Relaxed structures: Pm-3m MgAg(100) on P43212 ZnP2(001)

5 cells of MgAg(100) on 2 of ZnP2(001), with [02-1] along [110]; the film is strained by −3.0% and −3.0% in the plane and +5.0% along its normal. The learned potential PET-MAD placed the film on the substrate, for up to three pairs of terminations. DFT then relaxed up to 6 Å on each side of the interface, with the rest of the substrate held and the rest of the film rigid, and the same atoms of each slab alone.

The interface (20 Ag, 20 Mg, 32 P and 16 Zn atoms), relaxed in r2SCAN+rVV10:
88
Lattice="5.0366 5.0366 0 -5.0366 5.0366 0 0 0 44.8" pbc="T T F"
P -1.406 6.048 7.163
P 3.63 6.048 7.163
Zn -3.005 4.403 7.57
Zn 2.032 4.403 7.57
P -2.405 7.429 8.512
P 2.632 7.429 8.512
P 0.034 0.035 8.558
P 0.034 5.072 8.558
P 0.971 1.59 9.756
P 0.971 6.626 9.756
Zn -0.698 3.268 9.902
Zn -0.698 8.305 9.902
Zn -3.293 5.718 11.755
Zn 1.743 5.718 11.755
P -1.606 4.037 11.909
P 3.431 4.037 11.909
P -0.042 4.94 13.103
P -2.477 7.459 13.138
P 2.56 7.459 13.138
P -0.042 9.977 13.103
P -0.913 1.519 14.332
P -0.913 6.556 14.332
Zn 0.775 3.2 14.486
Zn 0.775 8.236 14.486
Zn -1.837 5.811 16.347
Zn 3.2 5.811 16.347
P -3.518 4.124 16.501
P 1.519 4.124 16.501
P 2.422 2.56 17.695
P -0.096 4.995 17.729
P 4.94 4.995 17.729
P 2.422 7.597 17.695
P -0.994 3.43 18.937
P -1.004 8.472 18.932
Zn 0.681 1.749 19.054
Zn 0.68 6.788 19.085
Zn 3.236 4.367 20.913
Zn -1.72 4.33 20.976
P -3.43 6.005 21.036
P 1.573 6.044 21.119
P 0.01 0.11 22.224
P 2.467 2.588 22.269
P -2.537 2.587 22.369
P 0.035 5.121 22.37
P 0.909 8.611 23.492
P 1.026 3.538 23.57
Zn -0.785 6.935 23.646
Zn -0.832 1.658 23.802
Mg 2.925 3.838 25.565
Mg -3.922 5.054 25.669
Mg 1.981 7.037 25.711
Mg -0.043 3.046 25.98
Mg -0.977 5.952 26.081
Ag 4.01 5.863 27.264
Ag -2.144 3.952 27.498
Ag 1.149 4.993 27.468
Ag -3.05 7.012 27.506
Ag 0.011 8.11 27.476
Mg -0.038 2.971 29.131
Mg 3.033 3.965 29.181
Mg -4.05 5.017 29.186
Mg -0.995 5.988 29.156
Mg 2.022 6.988 29.159
Ag -2.019 3.977 30.831
Ag 1.003 4.985 30.831
Ag 4.025 5.992 30.831
Ag -3.026 6.999 30.831
Ag -0.004 8.007 30.831
Mg -0.004 2.97 32.555
Mg 3.018 3.977 32.555
Mg -4.034 4.985 32.555
Mg -1.012 5.992 32.555
Mg 2.01 6.999 32.555
Ag -2.018 3.976 34.258
Ag 1.004 4.983 34.258
Ag 4.026 5.99 34.258
Ag -3.025 6.998 34.258
Ag -0.003 8.005 34.258
Mg -0.004 2.968 35.996
Mg 3.018 3.976 35.996
Mg -4.034 4.983 35.996
Mg -1.012 5.99 35.996
Mg 2.01 6.998 35.996
Ag -2.018 3.976 37.657
Ag 1.004 4.983 37.657
Ag 4.026 5.99 37.657
Ag -3.026 6.998 37.657
Ag -0.004 8.005 37.657

The strained slab of Pm-3m MgAg(100) alone (20 Ag and 20 Mg atoms), relaxed in r2SCAN+rVV10:
40
Lattice="5.0366 5.0366 0 -5.0366 5.0366 0 0 0 25.6" pbc="T T F"
Mg 0.009 2.983 6.981
Mg 3.033 3.989 6.98
Mg -4.019 4.999 6.98
Mg -0.996 6.005 6.982
Mg 2.025 7.011 6.98
Ag -2.006 3.99 8.559
Ag 1.019 4.996 8.559
Ag 4.039 6.004 8.559
Ag -3.012 7.012 8.559
Ag 0.012 8.021 8.558
Mg 0.01 2.983 10.26
Mg 3.033 3.989 10.26
Mg -4.019 4.998 10.26
Mg -0.997 6.005 10.259
Mg 2.025 7.012 10.26
Ag -2.005 3.99 11.927
Ag 1.018 4.997 11.927
Ag 4.04 6.004 11.927
Ag -3.012 7.012 11.927
Ag 0.01 8.019 11.927
Mg 0.01 2.982 13.651
Mg 3.032 3.99 13.651
Mg -4.019 4.997 13.651
Mg -0.997 6.004 13.651
Mg 2.025 7.012 13.651
Ag -2.003 3.988 15.354
Ag 1.019 4.995 15.354
Ag 4.041 6.003 15.354
Ag -3.01 7.01 15.354
Ag 0.011 8.018 15.354
Mg 0.01 2.981 17.092
Mg 3.032 3.988 17.092
Mg -4.019 4.995 17.092
Mg -0.997 6.003 17.092
Mg 2.025 7.01 17.092
Ag -2.004 3.988 18.753
Ag 1.018 4.996 18.753
Ag 4.04 6.003 18.753
Ag -3.011 7.01 18.753
Ag 0.011 8.018 18.753

The interface (20 Ag, 20 Mg, 32 P and 16 Zn atoms), relaxed in r2SCAN+rVV10:
88
Lattice="5.0366 5.0366 0 -5.0366 5.0366 0 0 0 44.8" pbc="T T F"
P -1.406 6.048 7.219
P 3.63 6.048 7.219
Zn -3.005 4.403 7.627
Zn 2.032 4.403 7.627
P 0.034 0.035 8.614
P 0.034 5.072 8.614
P -2.405 7.429 8.569
P 2.632 7.429 8.569
P 0.971 1.59 9.812
P 0.971 6.626 9.812
Zn -0.698 3.268 9.959
Zn -0.698 8.305 9.959
Zn -3.293 5.718 11.812
Zn 1.743 5.718 11.812
P -1.606 4.037 11.966
P 3.431 4.037 11.966
P -0.042 4.94 13.16
P -2.477 7.459 13.194
P 2.56 7.459 13.194
P -0.042 9.977 13.16
P -0.913 1.519 14.388
P -0.913 6.556 14.388
Zn 0.775 3.2 14.542
Zn 0.775 8.236 14.542
Zn -1.837 5.811 16.403
Zn 3.2 5.811 16.403
P -3.518 4.124 16.557
P 1.519 4.124 16.557
P 2.422 2.56 17.751
P -0.096 4.995 17.786
P 4.94 4.995 17.786
P 2.422 7.597 17.751
P -0.991 3.428 18.998
P -1.006 8.473 18.988
Zn 0.684 1.746 19.11
Zn 0.679 6.784 19.15
Zn -1.719 4.311 21.049
Zn 3.233 4.365 20.972
P -3.428 5.986 21.087
P 1.554 6.037 21.2
P 0.015 0.088 22.273
P 2.485 2.567 22.311
P -2.562 2.584 22.449
P 0.034 5.099 22.461
P 1.093 3.538 23.641
P 0.907 8.63 23.59
Zn -0.777 6.959 23.707
Zn -0.778 1.687 23.789
Ag 3.105 3.762 25.474
Ag -3.506 4.895 25.606
Ag 2.34 6.629 25.642
Ag 0.247 2.731 25.907
Ag -0.665 5.625 25.877
Mg 4.33 5.657 27.298
Mg 0.29 7.787 27.264
Mg -2.676 6.77 27.428
Mg -1.784 3.687 27.473
Mg 1.348 4.731 27.503
Ag 0.272 2.671 29.021
Ag 3.376 3.706 29.094
Ag -3.754 4.721 29.056
Ag -0.705 5.762 29.107
Ag 2.317 6.726 29.102
Mg -1.711 3.712 30.756
Mg 1.311 4.72 30.756
Mg 4.333 5.727 30.756
Mg -2.719 6.734 30.756
Mg 0.303 7.741 30.756
Ag 0.303 2.705 32.481
Ag 3.325 3.712 32.481
Ag -3.726 4.72 32.481
Ag -0.704 5.727 32.481
Ag 2.318 6.734 32.481
Mg -1.712 3.712 34.174
Mg 1.31 4.719 34.174
Mg 4.332 5.727 34.174
Mg -2.719 6.734 34.174
Mg 0.303 7.741 34.174
Ag 0.305 2.704 35.911
Ag 3.327 3.712 35.911
Ag -3.724 4.719 35.911
Ag -0.702 5.726 35.911
Ag 2.32 6.734 35.911
Mg -1.711 3.711 37.548
Mg 1.311 4.719 37.548
Mg 4.333 5.726 37.548
Mg -2.718 6.733 37.548
Mg 0.304 7.741 37.548

The strained slab of Pm-3m MgAg(100) alone (20 Ag and 20 Mg atoms), relaxed in r2SCAN+rVV10:
40
Lattice="5.0366 5.0366 0 -5.0366 5.0366 0 0 0 25.6" pbc="T T F"
Ag 0.311 2.693 6.941
Ag 3.333 3.7 6.941
Ag -3.718 4.707 6.941
Ag -0.696 5.715 6.941
Ag 2.326 6.722 6.941
Mg -1.703 3.7 8.591
Mg 1.319 4.707 8.591
Mg 4.341 5.714 8.591
Mg -2.71 6.722 8.591
Mg 0.312 7.729 8.591
Ag 0.312 2.692 10.3
Ag 3.334 3.7 10.3
Ag -3.718 4.707 10.3
Ag -0.696 5.714 10.3
Ag 2.326 6.721 10.3
Mg -1.703 3.699 11.955
Mg 1.319 4.707 11.955
Mg 4.341 5.714 11.955
Mg -2.71 6.721 11.955
Mg 0.312 7.729 11.955
Ag 0.312 2.692 13.679
Ag 3.334 3.699 13.679
Ag -3.717 4.707 13.679
Ag -0.695 5.714 13.679
Ag 2.327 6.721 13.679
Mg -1.703 3.699 15.373
Mg 1.319 4.707 15.373
Mg 4.341 5.714 15.373
Mg -2.711 6.721 15.373
Mg 0.311 7.729 15.373
Ag 0.314 2.692 17.11
Ag 3.336 3.699 17.11
Ag -3.715 4.706 17.11
Ag -0.693 5.714 17.11
Ag 2.329 6.721 17.11
Mg -1.702 3.699 18.747
Mg 1.32 4.706 18.747
Mg 4.342 5.713 18.747
Mg -2.71 6.721 18.747
Mg 0.312 7.728 18.747
